Relaxed structures: amorphous Ge21Si6Se73

A learned potential made each cell by melting and quenching, and DFT then relaxed it at 0 K.

A cell of the glass, with its volume free (21 Ge, 73 Se and 6 Si atoms), relaxed in r2SCAN+rVV10:
100
Lattice="14.5039 0 0 0 14.5039 0 0 0 14.5039" pbc="T T T"
Se 12.469 9.569 0.176
Se 2.233 12.465 0.479
Si 3.328 10.496 0.615
Se 9.345 11.541 0.562
Se 14.032 3.05 0.793
Si 11.82 3.643 0.987
Ge 10.26 9.397 1.073
Se 8.087 4.429 1.17
Se 5.282 6.831 1.41
Si 9.529 6.162 1.525
Se 11.793 5.84 1.565
Se 5.865 13.248 1.639
Ge 5.487 9.127 1.957
Se 10.513 2.243 2.247
Ge 7.777 11.918 2.321
Se 6.608 0.818 2.52
Se 1.313 5.884 2.601
Se 3.389 9.87 2.815
Se 13.309 14.387 2.786
Ge 0.395 3.677 2.952
Se 2.176 2.083 3.297
Se 10.523 8.72 3.402
Se 7.236 9.826 3.351
Se 8.952 6.942 3.587
Se 13.461 10.247 3.557
Ge 12.124 1.631 3.844
Se 1.908 12.719 3.812
Se 9.002 13.158 3.952
Se 13.478 8.042 4.417
Se 13.244 3.615 4.608
Se 1.083 7.046 4.625
Se 7.16 14.478 4.622
Ge 14.376 13.477 4.691
Se 4.929 11.378 5.425
Se 13.124 11.59 5.53
Si 2.095 1.701 5.551
Se 11.09 0.729 5.764
Ge 3.094 12.813 5.838
Se 6.485 3.173 6.045
Se 3.966 0.524 6.147
Se 6.116 7.025 6.136
Se 0.246 0.606 6.382
Se 2.197 3.796 6.472
Se 10.36 2.868 6.593
Ge 8.243 2.105 7.344
Ge 6.932 5.11 7.278
Se 10.09 8.431 7.276
Se 5.692 11.739 7.629
Se 8.242 9.823 7.653
Se 1.898 11.98 7.725
Se 8.125 14.294 7.821
Se 3.332 8.493 8.005
Se 13.367 3.494 8.171
Si 5.414 7.64 8.22
Se 9.008 5.1 8.287
Se 13.547 8.141 8.437
Se 12.18 13.033 8.439
Ge 3.736 10.764 8.602
Ge 1.217 3.616 8.666
Ge 11.439 9.015 9.129
Se 5.267 5.465 9.163
Se 7.025 8.784 9.404
Se 8.026 2.961 9.524
Se 13.97 14.074 9.531
Se 2.767 2.057 9.6
Se 1.592 5.706 9.697
Se 12.35 4.65 9.927
Se 7.464 0.386 10.035
Ge 11.678 11.306 10.002
Ge 13.89 6.47 10.079
Se 10.801 1.186 10.536
Se 5.346 13.048 10.472
Se 4.015 10.938 10.901
Se 10.621 8.077 11.189
Se 9.684 11.859 11.21
Si 12.887 0.647 11.269
Se 13.574 10.781 11.336
Se 1.835 13.457 11.381
Ge 1.748 1.313 11.612
Ge 6.116 5.665 11.561
Se 14.187 2.46 11.764
Se 8.455 5.424 11.838
Se 5.455 7.848 12.111
Ge 10.327 13.979 12.108
Se 14.03 7.067 12.378
Ge 12.523 8.903 12.378
Se 4.951 4.04 12.834
Se 5.626 13.31 12.799
Se 7.479 1.78 13.048
Se 12.487 13.889 13.12
Ge 3.285 13.696 13.229
Se 11.119 3.415 13.306
Se 2.972 5.223 13.276
Ge 8.789 3.743 13.516
Se 2.876 1.482 13.728
Se 8.872 0.13 13.918
Ge 4.002 7.258 13.942
Se 2.248 8.874 13.904
Se 8.957 7.769 14.49
Se 5.541 10.474 14.488

A cell of the glass, with its volume free (21 Ge, 73 Se and 6 Si atoms), relaxed in r2SCAN+rVV10:
100
Lattice="14.5999 0 0 0 14.5999 0 0 0 14.5999" pbc="T T T"
Se 6.988 11.128 0.106
Se 13.09 8.862 0.414
Se 2.146 3.628 0.623
Ge 5.179 9.629 0.617
Ge 11.136 10.2 0.587
Ge 8.686 1.019 0.768
Ge 1.595 1.319 0.764
Se 13.923 0.843 1.245
Se 11.338 12.413 1.412
Se 3.372 10.773 1.633
Se 10.247 2.55 1.755
Se 9.405 9.172 1.847
Se 5.986 7.966 2.117
Se 7.461 0.06 2.539
Se 8.381 3.748 2.53
Se 4.764 4.393 2.494
Se 2.619 0.176 2.569
Se 14.214 4.722 2.596
Se 0.256 11.951 2.579
Si 0.433 14.214 2.84
Se 3.331 6.426 2.865
Se 12.664 6.375 3.134
Si 12.679 11.951 3.185
Se 1.424 8.421 3.656
Si 10.056 9.902 3.912
Ge 4.193 10.742 3.852
Ge 7.786 1.95 3.979
Ge 1.533 5.303 3.97
Se 6.061 9.282 4.047
Se 12.338 9.911 4.133
Se 12.124 13.798 4.436
Se 8.992 11.848 4.567
Se 5.145 12.793 4.661
Ge 4.583 3.866 4.758
Se 14.271 0.073 4.949
Se 2.268 3.35 5.137
Se 9.158 8.221 5.143
Se 5.793 1.883 5.267
Ge 11.983 5.694 5.317
Se 2.32 10.509 5.325
Se 9.504 1.212 5.502
Se 1.002 7.009 5.515
Se 9.647 5.207 5.628
Se 12.833 3.501 5.722
Se 5.431 5.677 6.138
Ge 3.342 12.586 6.177
Ge 10.557 3.159 6.355
Se 2.194 0.096 6.583
Se 12.611 7.462 6.843
Si 8.647 11.312 6.772
Ge 10.444 8.34 7.157
Se 6.878 9.953 7.42
Se 6.643 4.339 7.667
Se 7.879 13.266 7.718
Se 3.835 1.285 7.843
Se 10.577 10.636 7.822
Se 1.817 5.248 8.278
Se 9.096 7.005 8.573
Se 4.151 12.117 8.562
Se 10.269 3.593 8.65
Si 6.473 11.774 8.735
Se 12.169 0.082 9.03
Se 0.858 3.484 9.444
Ge 3.546 14.318 9.538
Ge 10.577 1.631 9.887
Ge 6.227 5.143 9.878
Se 13.486 4.58 10.143
Se 2.107 6.72 10.134
Se 1.264 14.073 10.055
Se 5.646 7.412 10.21
Se 8.445 0.692 10.388
Se 9.226 8.493 10.429
Se 11.786 13.141 10.759
Se 4.489 3.851 10.854
Se 6.859 11.274 10.945
Se 8.218 4.656 11.118
Se 13.484 8.514 11.051
Se 5.121 0.273 11.173
Ge 0.009 6.42 11.208
Ge 8.987 6.722 12.001
Se 11.078 2.331 12.11
Se 3.213 11.518 12.147
Ge 5.276 12.682 12.08
Ge 1.747 13.379 12.293
Si 9.089 1.222 12.49
Ge 5.481 7.016 12.552
Se 12.909 14.009 12.647
Ge 12.057 8.315 12.921
Se 10.483 10.126 12.89
Se 4.664 4.805 12.993
Se 11.045 6.154 13.049
Se 14.457 12.342 13.21
Se 2.545 0.817 13.267
Se 0.573 3.787 13.402
Se 0.182 6.109 13.579
Se 3.907 8.449 13.571
Se 7.52 2.322 13.742
Se 7.508 7.415 13.728
Se 9.537 14.028 13.841
Se 5.857 13.133 14.323

A cell of the glass, with its volume free (21 Ge, 73 Se and 6 Si atoms), relaxed in r2SCAN+rVV10:
100
Lattice="14.5407 0 0 0 14.5407 0 0 0 14.5407" pbc="T T T"
Se 10.12 10.757 0.095
Se 4.845 12.734 0.065
Si 8.261 9.465 0.348
Se 8.547 7.187 0.413
Se 13.052 2.143 0.579
Si 5.43 2.264 0.688
Ge 5.476 10.487 0.683
Se 13.971 11.695 0.726
Ge 12.926 4.533 0.772
Se 0.846 1.892 0.936
Se 7.123 0.78 1.053
Se 5.999 4.447 1.098
Se 12.435 8.086 1.096
Se 1.598 12.397 1.338
Se 0.541 5.368 1.373
Se 3.715 9.325 1.694
Ge 10.435 7.034 1.811
Se 3.901 1.271 2.093
Se 10.998 4.731 2.15
Se 7.327 10.454 2.192
Se 10.179 0.621 2.689
Se 2.906 3.116 3.185
Se 13.809 14.229 3.556
Se 4.074 10.79 3.679
Se 11.234 11.472 3.673
Se 9.976 8.26 3.822
Se 8.201 3.736 3.866
Se 2.21 7.607 4.065
Ge 11.527 13.821 4.068
Se 4.725 3.892 4.417
Ge 8.895 1.558 4.49
Se 8.098 7.168 4.647
Se 6.942 0.237 4.81
Se 0.247 12.575 4.96
Si 3.442 9.234 5.196
Ge 12.958 11.072 5.222
Se 13.099 8.569 5.254
Ge 9.196 5.167 5.437
Se 11.589 5.349 5.514
Ge 0.88 7.994 5.971
Se 3.872 12.433 6.049
Se 2.479 1.457 6.34
Se 4.939 7.913 6.327
Se 10.726 13.928 6.3
Se 10.292 1.689 6.406
Ge 4.558 2.58 6.396
Se 1.901 10.023 6.716
Se 0.585 5.795 6.804
Se 6.467 1.199 6.882
Se 7.591 10.408 7.092
Se 12.222 11.301 7.496
Se 4.595 4.627 7.574
Ge 12.302 8.967 7.606
Se 8.853 4.606 7.756
Ge 10.961 5.7 7.779
Se 10.24 7.972 8.001
Ge 4.99 12.499 8.058
Se 7.387 12.493 8.127
Ge 5.843 9.159 8.165
Ge 2.502 0.561 8.554
Se 1.096 13.204 8.644
Se 13.658 14.446 8.551
Ge 14.302 6.233 8.979
Se 13.945 8.566 9.229
Se 12.421 4.85 9.432
Se 4.497 10.58 9.452
Se 4.511 14.34 9.525
Se 10.837 1.676 9.747
Se 6.704 7.502 9.674
Se 10.558 13.891 9.689
Se 4.832 4.079 9.88
Se 2.767 7.533 9.929
Se 1.672 2.251 10.046
Ge 4.774 6.366 10.49
Ge 14.27 0.979 10.589
Se 1.362 5.755 10.658
Se 9.063 11.094 10.949
Se 12.335 1.973 11.544
Ge 9.177 13.427 11.535
Se 7.207 0.221 11.611
Se 12.74 11.511 11.776
Se 10.859 7.993 11.976
Se 7.814 4.551 12.118
Ge 10.779 10.313 12.393
Se 2.123 10.864 12.481
Se 0.177 14.245 12.548
Se 2.513 14.523 12.723
Se 4.591 6.3 12.869
Se 4.866 2.455 13.009
Se 0.057 8.199 12.965
Se 12.475 5.2 13.075
Ge 14.427 10.557 13.219
Se 6.596 9.601 13.325
Si 5.874 4.497 13.36
Si 12.511 7.437 13.447
Ge 8.305 1.066 13.533
Se 9.211 3.282 13.498
Se 10.145 14.105 13.6
Si 2.688 12.57 13.886
Se 1.552 3.855 14.428

A cell of the glass, with its volume free (21 Ge, 73 Se and 6 Si atoms), relaxed in r2SCAN+rVV10:
100
Lattice="14.7976 0 0 0 14.7976 0 0 0 14.7976" pbc="T T T"
Se 1.69 5.183 0.16
Se 12.295 6.315 0.64
Se 3.757 4.48 0.936
Se 10.299 3.233 1.23
Se 1.243 13.937 1.153
Ge 4.915 6.555 1.34
Se 9.064 14.162 1.306
Se 3.515 8.465 1.414
Ge 10.554 7.687 1.521
Se 3.345 14.627 1.905
Se 8.775 6.244 2.11
Ge 0.51 5.876 2.25
Ge 10.39 1.069 2.251
Se 12.742 0.615 2.385
Se 7.272 9.818 2.383
Se 13.813 11.366 2.377
Se 1.329 11.334 2.757
Se 1.139 2.353 2.887
Se 14.186 3.878 3.13
Se 11.083 9.356 3.115
Si 7.508 7.729 3.281
Ge 13.061 13.334 3.547
Se 5.667 6.475 3.6
Se 13.873 7.612 3.74
Se 4.858 2.96 3.782
Se 2.326 5.733 4.135
Se 5.935 10.548 4.207
Se 10.964 12.457 4.2
Se 9.324 1.502 4.313
Ge 2.579 3.286 4.512
Se 11.838 8.354 5.066
Ge 1.163 11.911 5.065
Se 14.655 13.882 5.235
Se 3.865 14.414 5.213
Se 8.443 7.965 5.335
Ge 0.551 6.844 5.412
Ge 9.953 14.264 5.366
Se 6 2.688 5.793
Si 7.267 9.83 5.939
Se 3.365 12.25 5.947
Se 7.874 13.429 6.113
Se 0.071 10.337 6.449
Se 12.278 2.08 6.478
Se 1.688 8.646 6.525
Se 2.165 2.876 6.802
Se 5.758 4.78 6.923
Se 14.349 5.265 6.922
Se 8.707 11.352 6.947
Se 11.532 14.764 7.131
Ge 3.344 0.821 7.237
Se 9.72 5.038 7.159
Se 5.749 9.139 7.518
Ge 10.809 3.125 8.069
Se 13.147 6.916 8.054
Se 9.653 8.56 8.206
Ge 7.667 4.794 8.335
Se 5.222 1.35 8.577
Se 9.167 1.488 8.585
Se 2.204 14.314 8.878
Ge 7.417 8.496 9.09
Se 12.586 3.434 9.599
Se 11.256 11.636 9.683
Se 7.981 3.05 9.908
Se 2.135 6.965 9.902
Ge 14.561 7.281 9.948
Se 6.936 6.37 9.983
Si 3.972 0.276 10.138
Se 3.747 10.491 10.116
Se 14.52 9.651 10.187
Ge 10.008 9.699 10.254
Ge 1.945 9.16 10.821
Se 7.745 9.946 10.959
Se 5.449 13.575 11.071
Se 11.341 8.121 11.424
Se 3.319 1.884 11.615
Ge 12.238 4.529 11.679
Se 12.541 14.373 11.731
Si 11.472 12.372 11.823
Se 14.109 5.967 11.894
Ge 3.911 12.004 11.953
Se 1.828 13.076 12.262
Se 10.072 4.943 12.635
Se 9.343 12.561 12.65
Se 9.264 1.488 12.795
Se 4.885 7.192 12.844
Ge 2.667 0.3 13.23
Se 1.605 9.226 13.151
Se 12.801 11.174 13.247
Se 12.882 2.924 13.3
Si 11.751 9.182 13.433
Si 10.643 3.015 13.752
Ge 3.805 9.009 13.932
Se 4.949 11.094 13.886
Ge 10.038 14.392 13.983
Se 12.419 14.511 14.118
Se 0.836 1.014 14.522
Se 6.59 6.942 14.464
Se 9.789 9.17 14.595
Se 4.547 14.698 14.647
Se 13.426 8.23 14.676

A cell of the glass, with its volume free (21 Ge, 73 Se and 6 Si atoms), relaxed in r2SCAN+rVV10:
100
Lattice="14.6131 0 0 0 14.6131 0 0 0 14.6131" pbc="T T T"
Se 3.286 3.517 0.191
Se 14.497 0.925 0.29
Se 2.774 7.332 0.395
Se 9.783 12.302 0.4
Se 4.883 14.611 0.37
Se 6.333 9.823 0.642
Se 13.42 7.446 0.754
Ge 13.92 5.105 0.94
Se 7.063 7.614 1.075
Ge 0.648 13.457 1.24
Se 12.026 3.751 1.25
Ge 4.363 1.93 1.604
Ge 2.802 5.32 1.663
Ge 13.018 1.713 1.987
Se 4.434 10.12 1.964
Se 8.197 12.792 2.095
Se 11.034 0.396 2.188
Se 10.667 9.871 2.211
Se 13.419 12.228 2.193
Se 6.463 2.676 2.414
Se 2.531 13.593 2.718
Se 0.777 4.829 2.801
Se 2.7 1.253 3.205
Se 4.42 6.018 3.265
Ge 8.889 10.918 3.387
Si 5.756 4.249 3.881
Se 14.124 1.905 4.071
Se 11.243 8.489 4.065
Ge 5.469 10.635 4.057
Se 7.386 9.249 4.214
Se 6.016 12.936 4.27
Se 9.208 3.63 4.376
Se 10.661 0.722 4.484
Se 7.64 5.427 4.464
Se 13.794 12.563 4.466
Ge 12.928 0.111 5.048
Se 9.897 11.95 5.274
Se 4.579 1.074 5.576
Se 4.411 3.396 5.585
Se 14.585 7.574 5.802
Se 3.957 10.004 5.814
Se 8.166 2.173 5.921
Ge 10.975 9.96 5.911
Ge 0.493 9.927 6.287
Ge 5.898 12.847 6.679
Se 3.65 12.063 6.922
Se 1.22 2.836 7.016
Se 12.177 3.367 7.31
Se 12.73 10.819 7.339
Se 13.566 14.5 7.334
Se 6.019 0.437 7.493
Se 9.924 8.55 7.517
Se 3.127 5.994 7.61
Se 7.541 11.424 7.639
Ge 1.078 7.233 7.831
Se 8.443 3.426 7.867
Si 13.914 2.067 7.976
Se 1.487 9.423 8.524
Si 1.788 4.444 8.593
Ge 10.47 2.515 8.747
Se 10.552 0.122 8.765
Se 2.64 0.004 8.983
Ge 11.415 9.633 8.997
Se 5.355 8.841 9.096
Se 0.014 5.671 9.299
Se 8.421 6.25 9.557
Se 6.292 10.937 9.565
Se 8.526 14.502 9.939
Se 10.215 11.302 10.165
Se 14.096 1.878 10.259
Se 2.928 3.52 10.327
Se 12.539 8.052 10.313
Si 1.757 1.567 10.411
Se 6.718 3.11 10.648
Ge 6.717 7.58 10.573
Se 13.923 11.618 10.613
Se 10.713 3.468 10.92
Ge 3.494 13.841 11.066
Ge 8.578 4.506 11.195
Se 3.042 11.529 11.303
Se 5.854 13.966 11.505
Si 13.592 9.59 11.65
Si 11.881 11.889 11.632
Se 5.28 6.447 12.111
Se 7.942 8.862 12.148
Se 1.023 8.702 12.168
Ge 9.262 14.145 12.207
Se 11.646 14.043 12.35
Se 2.238 0.665 12.466
Se 5.519 3.202 12.658
Se 8.486 12.034 13.09
Ge 6.156 0.996 13.232
Se 12.162 10.302 13.301
Se 0.282 4.867 13.382
Ge 7.206 6.983 13.422
Se 8.771 5.185 13.454
Se 3.302 11.515 13.623
Se 8.495 1.165 13.742
Ge 0.666 7.154 13.918
Se 1.119 11.546 14.483

A cell of the glass, with its volume free (21 Ge, 73 Se and 6 Si atoms), relaxed in r2SCAN+rVV10:
100
Lattice="14.7178 0 0 0 14.7178 0 0 0 14.7178" pbc="T T T"
Se 12.784 2.65 0.137
Si 2.654 12.483 0.128
Se 8.335 8.898 0.225
Se 7.708 14.688 0.287
Se 3.732 10.609 0.919
Se 13.059 13.401 0.892
Si 5.114 5.162 0.982
Se 6.988 12.552 0.967
Se 5.162 2.864 1.166
Se 14.346 6.123 1.523
Se 6.541 8.135 1.492
Se 3.177 6.197 1.556
Se 10.708 6.262 1.715
Ge 13.994 3.783 1.84
Se 11.324 9.854 1.961
Se 2.068 13.605 2.007
Se 6.916 5.897 2.17
Se 0.368 10.111 2.224
Ge 0.023 12.464 2.295
Se 1.319 2.739 2.416
Se 8.933 2.924 2.635
Ge 10.609 4.464 3.23
Ge 2.453 4.673 3.234
Se 9.716 12.823 3.171
Ge 13.131 9.764 3.496
Se 9.7 9.325 3.649
Si 10.801 7.333 3.744
Se 12.709 3.484 3.804
Se 11.033 14.51 4.114
Ge 9.355 1.43 4.418
Se 6.302 11.416 4.385
Se 14.113 13.172 4.457
Se 4.241 3.822 4.557
Se 12.922 7.68 4.588
Se 7.26 0.459 4.915
Se 1.347 5.899 4.911
Ge 8.056 12.942 4.854
Se 9.939 5.746 5.149
Se 5.881 7.592 5.347
Se 13.048 11.254 5.332
Se 2.562 9.407 5.536
Se 2.724 11.711 5.898
Se 7.942 8.342 6.177
Se 10.4 2.623 6.252
Se 3.107 4.946 6.361
Ge 7.098 10.559 6.461
Se 7.311 3.555 6.841
Se 3.201 0.487 6.887
Ge 4.38 8.591 6.955
Se 8.757 12.154 7.002
Se 10.05 0.926 7.825
Ge 1.463 11.723 7.945
Se 14.068 12.86 7.93
Se 5.299 3.872 8.06
Se 5.439 10.34 8.142
Se 0.816 9.47 8.221
Ge 4.586 1.624 8.447
Ge 8.105 2.088 8.542
Se 3.819 6.92 8.579
Se 14.577 0.302 8.787
Si 2.114 0.066 8.892
Se 6.53 0.375 9.005
Se 12.085 7.889 9.103
Se 11.545 5.633 9.384
Se 2.65 12.735 9.742
Se 0.736 5.914 9.964
Se 2.983 1.704 10.215
Se 8.676 3.662 10.234
Se 10.301 10.941 10.348
Se 0.042 9.823 10.448
Se 3.642 8.218 10.554
Ge 13.373 5.163 10.84
Se 13.366 2.79 10.965
Ge 10.995 8.762 11.042
Ge 1.327 7.934 11.106
Se 9.786 0.535 11.615
Se 12.842 13.174 11.627
Se 9.266 7.22 11.666
Se 7.062 12.626 11.754
Si 8.292 2.234 11.939
Se 6.039 1.762 12.054
Si 11.408 11.512 12.266
Se 7.829 8.788 12.643
Se 12.762 6.07 12.924
Se 12.311 9.517 12.922
Se 0.921 0.548 13.01
Ge 14.394 2.562 13.107
Ge 8.721 13.715 13.078
Se 1.474 4.065 13.4
Se 5.396 5.479 13.449
Se 1.466 7.896 13.488
Se 4.729 10.113 13.549
Se 1.007 11.623 13.529
Ge 14.214 13.436 13.54
Ge 5.736 12.262 13.654
Se 4.016 13.896 13.699
Ge 6.274 3.308 13.822
Se 8.67 3.306 13.907
Ge 0.188 5.974 13.941
Se 10.12 12.08 14.041
